Relaxed surfaces of In4GeSe4 (Pa-3)

Miller indices refer to the conventional cell with roughly a = 12.8 Å. A slab's termination, or an adsorbate's site, needn't be the most stable one. Unless it was free, the lattice is the bulk crystal's, which may come from another functional.

A (111) slab (16 Ge, 64 In and 64 Se atoms), relaxed in r2SCAN+rVV10 with the first 66 atoms held:
144
Lattice="17.7676 0 0 8.8838 15.3872 0 0 0 28.8933" pbc="T T F"
Ge 19.543 6.154 11.545
Ge 13.326 10.773 11.545
Ge 20.434 13.848 11.545
In 17.59 7.918 11.698
In 19.883 11.274 11.698
In 15.83 11.582 11.698
Se 15.477 0.609 12.012
Se 1.673 1.679 12.012
Se 9.502 13.099 12.012
In 7.273 3.167 12.282
In 11.388 4.715 12.282
In 7.99 7.505 12.282
In 21.693 7.395 12.422
In 13.326 8.29 12.422
In 18.284 15.089 12.422
In 15.441 4.818 12.572
In 23.642 10.963 12.572
In 14.219 14.993 12.572
Se 17.768 10.258 12.82
Ge 8.884 5.129 12.994
In 19.201 4.097 13.157
In 11.715 12.098 13.157
In 22.387 14.58 13.157
In 0 0 13.266
Se 15.616 7.311 13.414
Se 21.395 9.869 13.414
Se 16.291 13.595 13.414
Se 5.77 1.798 13.904
Se 13.326 4.099 13.904
Se 7.555 9.491 13.904
Se 9.698 1.461 14.424
Se 5.301 6.258 14.424
Se 11.653 7.668 14.424
Se 16.953 3.668 14.47
Se 23.882 12.848 14.47
Se 12.467 14.258 14.47
Se 13.326 1.031 14.989
Se 3.113 3.332 14.989
Se 10.212 11.025 14.989
Se 19.244 6.922 15.479
Se 14.14 10.648 15.479
Se 19.919 13.205 15.479
In 8.884 5.129 15.627
In 7.451 1.032 15.736
In 13.148 5.936 15.736
In 6.052 8.418 15.736
Ge 0 0 15.899
Se 17.768 10.258 16.074
In 11.21 0.311 16.321
In 3.548 5.523 16.321
In 11.893 9.553 16.321
In 17.251 5.427 16.471
In 22.21 12.226 16.471
In 13.842 13.121 16.471
In 15.263 0.414 16.611
In 1.611 1.962 16.611
In 9.777 13.012 16.611
Se 7.211 3.45 16.881
Se 11.175 4.52 16.881
Se 8.266 7.417 16.881
In 19.705 8.934 17.196
In 15.652 9.242 17.196
In 17.945 12.598 17.196
Ge 15.101 6.669 17.349
Ge 22.21 9.744 17.349
Ge 15.992 14.362 17.349
Se 18.44 6.665 7.186
Se 14.32 11.472 7.186
Se 20.543 12.637 7.186
Se 10.217 0.903 7.506
Se 4.557 6.088 7.506
Se 11.877 8.397 7.506
In 17.768 10.258 8.099
Se 13.966 0.346 8.309
Se 2.201 3.119 8.309
Se 10.485 11.922 8.309
Se 0 0 8.664
In 16.573 6.236 8.786
In 21.849 11.234 8.786
In 14.881 13.304 8.786
In 20.189 5.767 8.936
In 12.667 10.407 8.936
In 20.446 14.601 8.936
In 9.742 2.587 9.313
In 6.253 5.657 9.313
In 10.657 7.144 9.313
Ge 8.884 5.129 9.565
Se 15.942 8.567 9.696
Se 20.145 9.522 9.696
Se 17.216 12.685 9.696
In 17.98 2.352 9.846
In 10.815 14.027 9.846
In 24.508 14.395 9.846
In 3.91 2.08 9.944
In 14.011 2.346 9.944
In 8.73 10.961 9.944
Ge 15.982 4.051 10.126
Ge 24.036 11.815 10.126
Ge 13.285 14.908 10.126
Se 7.947 1.181 10.726
Se 12.771 6.292 10.726
Se 5.933 7.914 10.726
Se 11.707 2.317 11.145
Se 5.037 4.09 11.145
Se 9.907 8.98 11.145
Se 3.847 1.039 17.748
Se 14.944 2.812 17.748
Se 7.86 11.536 17.748
Se 18.704 3.948 18.167
Se 11.835 12.602 18.167
Se 22.764 14.224 18.167
Ge 10.67 1.078 18.767
Ge 4.482 5.608 18.767
Ge 11.499 8.701 18.767
In 12.64 2.783 18.949
In 4.974 3.049 18.949
In 9.037 9.555 18.949
In 8.671 2.777 19.048
In 11.027 6.121 19.048
In 6.953 6.489 19.048
Se 18.319 7.832 19.197
Se 15.391 10.994 19.197
Se 19.593 11.949 19.197
Ge 0 0 19.328
In 16.909 2.543 19.58
In 24.879 13.373 19.58
In 11.515 14.859 19.58
In 15.089 5.915 19.957
In 22.868 10.11 19.957
In 15.346 14.749 19.957
In 20.654 7.212 20.107
In 13.686 9.282 20.107
In 18.963 14.281 20.107
Se 8.884 5.129 20.229
Se 6.683 2.01 20.585
Se 12.685 4.783 20.585
Se 7.283 8.594 20.585
In 17.768 10.258 20.794
Se 16.435 4.226 21.387
Se 23.658 12.12 21.387
Se 13.21 14.428 21.387
Se 14.992 7.879 21.708
Se 21.216 9.044 21.708
Se 17.095 13.851 21.708

A (111) slab (16 Ge, 64 In and 64 Se atoms), relaxed in r2SCAN+rVV10 with the first 66 atoms held:
144
Lattice="17.7676 0 0 8.8838 15.3872 0 0 0 28.8933" pbc="T T F"
Ge 19.543 6.154 11.545
Ge 13.326 10.773 11.545
Ge 20.434 13.848 11.545
In 17.59 7.918 11.698
In 19.883 11.274 11.698
In 15.83 11.582 11.698
Se 15.477 0.609 12.012
Se 1.673 1.679 12.012
Se 9.502 13.099 12.012
In 7.273 3.167 12.282
In 11.388 4.715 12.282
In 7.99 7.505 12.282
In 21.693 7.395 12.422
In 13.326 8.29 12.422
In 18.284 15.089 12.422
In 15.441 4.818 12.572
In 23.642 10.963 12.572
In 14.219 14.993 12.572
Se 17.768 10.258 12.82
Ge 8.884 5.129 12.994
In 19.201 4.097 13.157
In 11.715 12.098 13.157
In 22.387 14.58 13.157
In 0 0 13.266
Se 15.616 7.311 13.414
Se 21.395 9.869 13.414
Se 16.291 13.595 13.414
Se 5.77 1.798 13.904
Se 13.326 4.099 13.904
Se 7.555 9.491 13.904
Se 9.698 1.461 14.424
Se 5.301 6.258 14.424
Se 11.653 7.668 14.424
Se 16.953 3.668 14.47
Se 23.882 12.848 14.47
Se 12.467 14.258 14.47
Se 13.326 1.031 14.989
Se 3.113 3.332 14.989
Se 10.212 11.025 14.989
Se 19.244 6.922 15.479
Se 14.14 10.648 15.479
Se 19.919 13.205 15.479
In 8.884 5.129 15.627
In 7.451 1.032 15.736
In 13.148 5.936 15.736
In 6.052 8.418 15.736
Ge 0 0 15.899
Se 17.768 10.258 16.074
In 11.21 0.311 16.321
In 3.548 5.523 16.321
In 11.893 9.553 16.321
In 17.251 5.427 16.471
In 22.21 12.226 16.471
In 13.842 13.121 16.471
In 15.263 0.414 16.611
In 1.611 1.962 16.611
In 9.777 13.012 16.611
Se 7.211 3.45 16.881
Se 11.175 4.52 16.881
Se 8.266 7.417 16.881
In 19.705 8.934 17.196
In 15.652 9.242 17.196
In 17.945 12.598 17.196
Ge 15.101 6.669 17.349
Ge 22.21 9.744 17.349
Ge 15.992 14.362 17.349
Se 18.435 6.674 7.188
Se 14.33 11.472 7.188
Se 20.538 12.628 7.188
Se 10.197 0.878 7.509
Se 4.546 6.118 7.509
Se 11.909 8.392 7.509
In 17.768 10.258 8.185
Se 13.965 0.35 8.303
Se 2.205 3.118 8.303
Se 10.481 11.919 8.303
Se 0 0 8.662
In 16.564 6.228 8.779
In 21.859 11.231 8.779
In 14.879 13.315 8.779
In 20.187 5.769 8.937
In 12.67 10.408 8.937
In 20.446 14.598 8.937
In 9.733 2.598 9.29
In 6.267 5.659 9.29
In 10.651 7.13 9.29
Ge 8.884 5.129 9.594
Se 15.939 8.571 9.699
Se 20.143 9.518 9.699
Se 17.221 12.685 9.699
In 17.99 2.351 9.845
In 10.809 14.019 9.845
In 24.504 14.404 9.845
In 3.914 2.084 9.942
In 14.006 2.348 9.942
In 8.732 10.955 9.942
Ge 15.985 4.044 10.13
Ge 24.04 11.822 10.13
Ge 13.277 14.909 10.13
Se 7.949 1.181 10.727
Se 12.77 6.294 10.727
Se 5.932 7.912 10.727
Se 11.7 2.321 11.132
Se 5.043 4.094 11.132
Se 9.908 8.973 11.132
Se 3.841 1.035 17.762
Se 14.951 2.809 17.762
Se 7.86 11.544 17.762
Se 18.702 3.948 18.166
Se 11.835 12.604 18.166
Se 22.765 14.223 18.166
Ge 10.666 1.085 18.763
Ge 4.491 5.608 18.763
Ge 11.495 8.694 18.763
In 8.661 2.778 19.048
In 12.646 2.781 18.951
In 4.97 3.045 18.951
In 11.031 6.112 19.048
In 6.959 6.497 19.048
In 9.036 9.561 18.951
Se 18.315 7.831 19.194
Se 15.392 10.998 19.194
Se 19.596 11.945 19.194
Ge 0 0 19.3
In 16.918 2.531 19.603
In 24.884 13.386 19.603
In 11.501 14.857 19.603
In 15.09 5.918 19.956
In 22.865 10.109 19.956
In 15.348 14.747 19.956
In 20.656 7.201 20.114
In 13.676 9.285 20.114
In 18.971 14.288 20.114
Se 8.884 5.129 20.231
Se 6.679 2.011 20.59
Se 12.686 4.779 20.59
Se 7.286 8.597 20.59
In 17.768 10.258 20.709
Se 16.455 4.251 21.384
Se 23.626 12.125 21.384
Se 13.222 14.398 21.384
Se 14.998 7.888 21.705
Se 21.205 9.044 21.705
Se 17.1 13.842 21.705

A (111) slab (16 Ge, 64 In and 64 Se atoms), relaxed in r2SCAN+rVV10 with the first 60 atoms held:
144
Lattice="17.7676 0 0 8.8838 15.3872 0 0 0 28.3279" pbc="T T F"
Ge 19.543 6.154 11.545
Ge 13.326 10.773 11.545
Ge 20.434 13.848 11.545
In 17.59 7.918 11.698
In 19.883 11.274 11.698
In 15.83 11.582 11.698
Se 15.477 0.609 12.012
Se 1.673 1.679 12.012
Se 9.502 13.099 12.012
In 7.273 3.167 12.282
In 11.388 4.715 12.282
In 7.99 7.505 12.282
In 21.693 7.395 12.422
In 13.326 8.29 12.422
In 18.284 15.089 12.422
In 15.441 4.818 12.572
In 23.642 10.963 12.572
In 14.219 14.993 12.572
Se 17.768 10.258 12.82
Ge 8.884 5.129 12.994
In 19.201 4.097 13.157
In 11.715 12.098 13.157
In 22.387 14.58 13.157
In 0 0 13.266
Se 15.616 7.311 13.414
Se 21.395 9.869 13.414
Se 16.291 13.595 13.414
Se 5.77 1.798 13.904
Se 13.326 4.099 13.904
Se 7.555 9.491 13.904
Se 9.698 1.461 14.424
Se 5.301 6.258 14.424
Se 11.653 7.668 14.424
Se 16.953 3.668 14.47
Se 23.882 12.848 14.47
Se 12.467 14.258 14.47
Se 13.326 1.031 14.989
Se 3.113 3.332 14.989
Se 10.212 11.025 14.989
Se 19.244 6.922 15.479
Se 14.14 10.648 15.479
Se 19.919 13.205 15.479
In 8.884 5.129 15.627
In 7.451 1.032 15.736
In 13.148 5.936 15.736
In 6.052 8.418 15.736
Ge 0 0 15.899
Se 17.768 10.258 16.074
In 11.21 0.311 16.321
In 3.548 5.523 16.321
In 11.893 9.553 16.321
In 17.251 5.427 16.471
In 22.21 12.226 16.471
In 13.842 13.121 16.471
In 15.263 0.414 16.611
In 1.611 1.962 16.611
In 9.777 13.012 16.611
Se 7.211 3.45 16.881
Se 11.175 4.52 16.881
Se 8.266 7.417 16.881
Se 18.563 6.658 7.247
Se 14.252 11.37 7.247
Se 20.488 12.747 7.247
Se 5.725 3.324 7.413
Se 12.026 3.296 7.413
Se 8.9 8.767 7.413
Se 10.591 1.374 7.551
Se 4.778 5.528 7.551
Se 11.282 8.485 7.551
In 17.768 10.258 7.867
Se 14.154 0.326 8.302
Se 2.089 2.967 8.302
Se 10.409 12.095 8.302
Se 0 0 8.672
In 16.651 6.208 8.844
In 21.833 11.316 8.844
In 14.819 13.25 8.844
In 20.082 5.481 8.978
In 12.473 10.642 8.978
In 20.747 14.651 8.978
In 4.365 2.158 9.373
In 13.717 2.701 9.373
In 8.57 10.528 9.373
In 9.813 2.66 9.656
In 6.281 5.559 9.656
In 10.557 7.168 9.656
Se 15.954 8.537 9.695
Se 20.165 9.548 9.695
Se 17.184 12.69 9.695
In 17.908 2.294 9.943
Ge 8.884 5.129 9.937
In 10.801 14.118 9.943
In 24.594 14.362 9.943
Ge 15.906 4.008 10.101
Ge 24.111 11.771 10.101
Ge 13.286 14.995 10.101
Se 7.93 1.148 10.7
Se 12.809 6.294 10.7
Se 5.913 7.946 10.7
Se 11.847 2.274 11.265
Se 4.93 3.991 11.265
Se 9.875 9.123 11.265
In 19.702 8.84 17.235
In 15.572 9.292 17.235
In 18.029 12.642 17.235
Ge 15.117 6.696 17.319
Ge 22.178 9.744 17.319
Ge 16.008 14.335 17.319
Se 3.796 1.106 18.007
Se 14.912 2.735 18.007
Se 7.944 11.547 18.007
Se 18.596 3.876 18.233
Se 11.827 12.732 18.233
Se 22.881 14.166 18.233
Ge 10.602 0.7 18.918
In 12.399 2.608 18.919
In 4.943 3.345 18.919
Ge 4.189 5.856 18.918
Ge 11.86 8.831 18.918
In 9.309 9.434 18.919
In 8.813 2.722 18.989
In 11.004 6.271 18.989
In 6.834 6.394 18.989
Se 18.434 7.852 19.369
Se 15.351 10.884 19.369
Se 19.518 12.038 19.369
In 14.938 5.332 19.54
In 23.449 10.271 19.54
In 14.916 15.172 19.54
In 16.963 2.288 19.794
In 17.768 10.258 19.762
In 25.072 13.546 19.794
In 11.268 14.94 19.794
Se 8.884 5.129 20.143
Se 6.667 2.126 20.532
Se 12.593 4.711 20.532
Se 7.391 8.551 20.532
In 19.408 5.399 20.865
In 12.739 11.267 20.865
In 21.156 14.108 20.865
Ge 0 0 20.966
Se 16.535 4.429 21.32
Se 23.433 12.105 21.32
Se 13.336 14.241 21.32

A (100) slab (8 Ge, 32 In and 32 Se atoms), relaxed in r2SCAN+rVV10 with the first 24 atoms held:
72
Lattice="12.5636 0 0 0 12.5636 0 0 0 25.891" pbc="T T F"
Se 11.65 3.28 10.817
Se 7.196 9.561 10.817
Ge 7.537 5.026 11.69
Ge 11.308 11.308 11.69
Se 5.342 0.939 12.006
Se 3.002 4.154 12.032
Se 0.939 7.221 12.006
Se 3.28 10.435 12.032
In 2.784 0.506 12.188
In 3.498 6.788 12.188
In 5.524 3.498 12.439
In 0.757 9.78 12.439
In 11.806 2.784 13.452
In 7.039 9.066 13.452
In 9.066 5.775 13.703
In 9.78 12.057 13.703
Se 9.284 2.128 13.859
Se 11.624 5.342 13.885
Se 9.561 8.41 13.859
Se 7.221 11.624 13.885
Ge 1.255 1.255 14.201
Ge 5.026 7.537 14.201
Se 5.368 3.002 15.074
Se 0.914 9.284 15.074
Se 11.902 1.014 7.467
Se 6.943 7.295 7.467
Se 9.416 3.926 7.621
Ge 1.593 5.286 7.552
Se 9.429 10.208 7.621
Ge 4.689 11.568 7.552
In 12.098 3.724 8.011
In 6.747 10.005 8.011
In 9.658 0.121 8.134
In 9.187 6.402 8.134
Se 5.491 3.425 8.823
Se 0.791 9.707 8.823
In 5.484 0.867 9.32
In 2.968 3.837 9.338
In 0.798 7.148 9.32
In 3.313 10.119 9.338
Se 2.235 1.089 9.686
Se 4.047 7.371 9.686
Se 8.28 0.837 10.105
Se 10.565 7.119 10.105
In 12.29 0.705 10.165
In 6.556 6.986 10.165
In 9.001 3.368 10.282
In 9.844 9.65 10.282
In 2.72 2.914 15.609
In 3.562 9.196 15.609
In 6.008 5.577 15.726
In 0.274 11.859 15.726
Se 1.998 5.445 15.786
Se 4.283 11.726 15.786
Se 8.517 5.193 16.205
Se 10.329 11.475 16.205
In 9.25 2.445 16.553
In 11.766 5.415 16.571
In 9.595 8.726 16.553
In 7.08 11.697 16.571
Se 11.773 2.857 17.068
Se 7.073 9.139 17.068
In 3.376 6.161 17.757
In 2.906 12.443 17.757
In 5.816 2.558 17.88
In 0.466 8.84 17.88
Ge 7.874 0.995 18.339
Se 3.135 2.356 18.27
Ge 10.971 7.277 18.339
Se 3.147 8.638 18.27
Se 5.62 5.268 18.424
Se 0.661 11.55 18.424

A (210) slab (16 Ge, 64 In and 64 Se atoms), relaxed in r2SCAN+rVV10 with the first 48 atoms held:
144
Lattice="12.5636 0 0 0 28.0931 0 0 0 25.3916" pbc="T T F"
In 6.788 2.151 10.773
In 12.057 16.198 10.773
Se 5.368 10.8 10.962
Se 0.914 24.847 10.962
Se 9.284 12.277 11.201
Se 9.561 26.324 11.201
Se 0.939 0.42 11.436
Se 5.342 14.467 11.436
In 2.776 10.323 11.455
In 3.506 24.369 11.455
Ge 1.255 5.057 11.571
Ge 5.026 19.104 11.571
In 9.057 9.669 11.781
In 9.788 23.716 11.781
In 3.498 0.451 11.904
Se 11.65 8.989 11.868
In 2.784 14.498 11.904
Se 7.196 23.035 11.868
Ge 1.255 12.362 12.134
Ge 5.026 26.409 12.134
Se 9.284 5.753 12.199
Se 9.561 19.799 12.199
In 11.806 6.411 12.603
In 7.039 20.457 12.603
In 5.524 7.636 12.789
In 0.757 21.682 12.789
Se 3.002 8.294 13.193
Se 3.28 22.34 13.193
Ge 7.537 1.684 13.257
Ge 11.308 15.731 13.257
Se 5.368 5.058 13.524
In 9.78 13.595 13.487
Se 0.914 19.104 13.524
In 9.066 27.642 13.487
In 2.776 4.377 13.61
In 3.506 18.424 13.61
Ge 7.537 8.989 13.821
Ge 11.308 23.036 13.821
In 9.057 3.724 13.937
In 9.788 17.77 13.937
Se 7.221 13.626 13.956
Se 11.624 27.673 13.956
Se 3.002 1.769 14.191
Se 3.28 15.816 14.191
Se 11.65 3.246 14.429
Se 7.196 17.293 14.429
In 0.506 11.895 14.618
In 5.775 25.942 14.618
Ge 7.468 13.196 7.293
Ge 11.377 27.242 7.293
Se 3.143 4.883 7.666
Se 3.139 18.929 7.666
In 0.508 4.955 7.809
In 5.774 19.002 7.809
Ge 10.916 6.396 7.893
Ge 7.929 20.443 7.893
Se 0.438 2.317 8.037
Se 5.843 16.364 8.037
Se 11.641 10.748 8.198
Se 7.205 24.795 8.198
In 9.02 11.25 8.302
Se 2.871 13.729 8.344
In 9.826 25.296 8.302
Se 3.411 27.776 8.344
In 3.061 2.239 8.491
In 3.221 16.286 8.491
Se 7.243 0.387 8.893
Se 11.602 14.433 8.893
Se 7.35 3.976 8.992
In 5.397 13.234 9.041
Se 11.496 18.023 8.992
In 0.885 27.281 9.041
In 9.913 0.496 9.066
In 8.932 14.543 9.066
Se 8.536 8.763 9.209
Se 10.31 22.809 9.209
In 12.088 8.337 9.297
Se 2.231 8.796 9.251
In 6.758 22.383 9.297
Se 4.051 22.843 9.251
In 6.028 8.82 9.611
In 0.254 22.867 9.611
In 9.657 4.792 9.675
In 9.188 18.838 9.675
In 2.89 6.348 9.968
In 3.391 20.395 9.968
Se 5.499 6.479 10.331
In 11.907 12.277 10.33
Se 0.783 20.525 10.331
In 6.938 26.324 10.33
In 0.282 2.794 10.684
In 5.999 16.84 10.684
Se 4.165 2.766 10.823
Se 2.116 16.812 10.823
Se 10.291 2.368 10.886
Se 8.555 16.414 10.886
Se 4.009 11.679 14.506
Se 2.273 25.725 14.506
Se 10.447 11.281 14.569
Se 8.398 25.327 14.569
In 6.564 11.253 14.707
In 12.281 25.299 14.707
In 5.625 1.769 15.062
Se 11.781 7.568 15.061
In 0.656 15.816 15.062
Se 7.065 21.614 15.061
In 9.172 7.698 15.424
In 9.673 21.745 15.424
In 3.375 9.255 15.717
In 2.906 23.301 15.717
In 12.31 5.226 15.781
In 6.536 19.273 15.781
Se 8.513 5.25 16.14
In 5.806 5.71 16.095
Se 10.332 19.297 16.14
In 0.476 19.756 16.095
Se 2.254 5.284 16.182
Se 4.028 19.33 16.182
In 3.632 13.55 16.326
In 2.65 27.597 16.326
In 11.679 0.812 16.351
Se 1.068 10.07 16.399
In 7.166 14.859 16.351
Se 5.214 24.117 16.399
Se 0.961 13.66 16.499
Se 5.321 27.706 16.499
In 9.343 11.807 16.901
In 9.503 25.854 16.901
Se 9.153 0.317 17.048
Se 9.692 14.364 17.048
In 2.738 2.797 17.09
In 3.544 16.844 17.09
Se 5.359 3.298 17.194
Se 0.923 17.345 17.194
Se 6.72 11.729 17.355
Se 12.125 25.776 17.355
Ge 4.634 7.65 17.498
Ge 1.647 21.697 17.498
In 6.789 9.091 17.583
In 12.056 23.138 17.583
Se 9.425 9.164 17.725
Se 9.421 23.211 17.725
Ge 1.186 0.851 18.098
Ge 5.095 14.897 18.098

A (201) slab (16 Ge, 64 In and 64 Se atoms), relaxed in r2SCAN+rVV10 with the first 52 atoms held:
144
Lattice="12.5636 0 0 0 28.0931 0 0 0 25.5382" pbc="T T F"
In 5.524 11.144 10.752
In 9.066 8.542 10.864
In 3.506 18.097 10.874
Se 3.002 26.598 11
In 5.524 25.829 11.071
Ge 7.537 27.532 11.085
In 3.506 4.704 11.201
Se 11.624 8.848 11.22
Se 5.342 13.626 11.509
In 9.788 17.77 11.528
Ge 1.255 23.036 11.644
Se 9.284 23.969 11.729
In 11.806 24.738 11.658
In 9.788 4.377 11.855
In 2.784 13.932 11.865
In 11.806 11.33 11.977
In 0.506 20.552 12.111
Ge 11.308 15.731 12.208
Se 7.196 17.684 12.208
Se 4.154 20.314 12.236
In 3.498 0.792 12.318
Se 0.939 1.26 12.349
Se 7.196 3.885 12.332
Se 10.435 20.19 12.484
Se 9.284 11.734 12.635
In 6.788 20.233 12.75
In 5.775 7.86 12.789
Se 3.28 16.359 12.903
Se 2.128 7.903 13.054
Se 5.368 24.208 13.206
Se 11.624 26.833 13.189
In 9.066 27.301 13.22
Se 8.41 7.779 13.302
Se 5.368 10.409 13.33
Ge 1.255 12.362 13.331
In 12.057 7.541 13.427
In 0.757 16.763 13.561
In 9.78 14.161 13.673
In 2.776 23.716 13.684
Se 3.28 4.124 13.809
In 0.757 3.355 13.881
Ge 11.308 5.057 13.894
In 2.776 10.323 14.01
Se 7.221 14.467 14.029
Se 0.939 19.245 14.318
In 9.057 23.389 14.337
Ge 5.026 0.561 14.453
Se 9.561 1.495 14.538
In 7.039 2.264 14.467
In 9.057 9.996 14.664
In 3.498 19.551 14.674
In 7.039 16.949 14.786
Se 2.192 2.891 6.607
Se 2.104 7.412 7.148
Se 8.473 25.204 7.169
Se 5.38 13.027 7.448
Se 11.779 15.418 7.365
Se 4.919 27.911 7.37
Ge 0.634 1.174 7.517
Se 2.061 24.857 7.506
In 6.028 25.744 7.617
In 10.211 3.443 7.945
In 1.81 4.977 7.868
Ge 10.994 21.705 7.927
Se 7.231 3.221 8.182
In 12.248 24.033 8.174
In 9.591 16.033 8.256
Se 3.181 20.909 8.292
In 2.502 27.487 8.425
Ge 4.586 17.468 8.501
In 3.238 12.573 8.564
In 0.704 20.547 8.684
Se 9.343 18.465 8.924
In 3.421 8.118 9.157
Ge 7.329 9.848 9.168
In 5.62 15.091 9.212
Se 5.453 23.874 9.321
Se 11.544 12.086 9.441
Se 2.106 14.723 9.435
In 6.688 18.746 9.426
In 2.865 23.222 9.45
In 9.065 26.313 9.368
Se 11.655 26.293 9.435
In 7.066 5.332 9.614
In 8.872 11.939 9.646
Se 9.536 6.096 9.787
Se 8.261 14.575 9.854
In 12.045 14.616 9.872
In 0.387 2.167 9.961
Se 2.846 10.54 10.098
Se 4.185 2.305 10.271
Se 0.983 4.859 10.342
Se 7.18 21.174 10.333
In 9.798 21.678 10.322
In 6.845 1.917 10.425
Se 0.826 18.499 10.44
Se 10.298 2.19 10.517
Ge 5.067 6.703 10.578
Ge 7.496 21.39 14.96
Se 2.265 25.903 15.021
Se 11.737 9.595 15.099
In 5.719 26.176 15.113
In 2.766 6.415 15.216
Se 5.384 6.919 15.205
Se 11.58 23.234 15.196
Se 8.378 25.788 15.267
Se 9.718 17.553 15.44
In 12.176 25.926 15.577
In 0.519 13.477 15.666
Se 4.302 13.518 15.684
Se 3.027 21.997 15.751
In 3.692 16.154 15.892
In 5.498 22.761 15.925
Se 0.909 1.8 16.103
In 9.699 4.871 16.089
In 5.876 9.347 16.112
Se 10.458 13.37 16.103
Se 1.02 16.008 16.097
In 3.498 1.78 16.17
Se 7.111 4.219 16.217
In 6.943 13.002 16.326
Ge 5.234 18.245 16.37
In 9.142 19.975 16.381
Se 3.221 9.628 16.615
In 11.86 7.546 16.854
Ge 7.978 10.625 17.037
In 9.326 15.52 16.974
In 10.062 0.607 17.113
Se 9.383 7.185 17.247
In 2.973 12.06 17.282
In 0.316 4.06 17.364
Se 5.333 24.872 17.356
Ge 1.57 6.388 17.611
In 2.353 24.65 17.593
In 10.754 23.116 17.67
In 6.536 2.349 17.922
Se 10.503 3.236 18.032
Ge 11.929 26.919 18.021
Se 7.183 15.066 18.09
Se 7.645 0.182 18.168
Se 0.785 12.675 18.173
Se 4.091 2.889 18.37
Se 10.46 20.681 18.391
Se 10.372 25.202 18.931
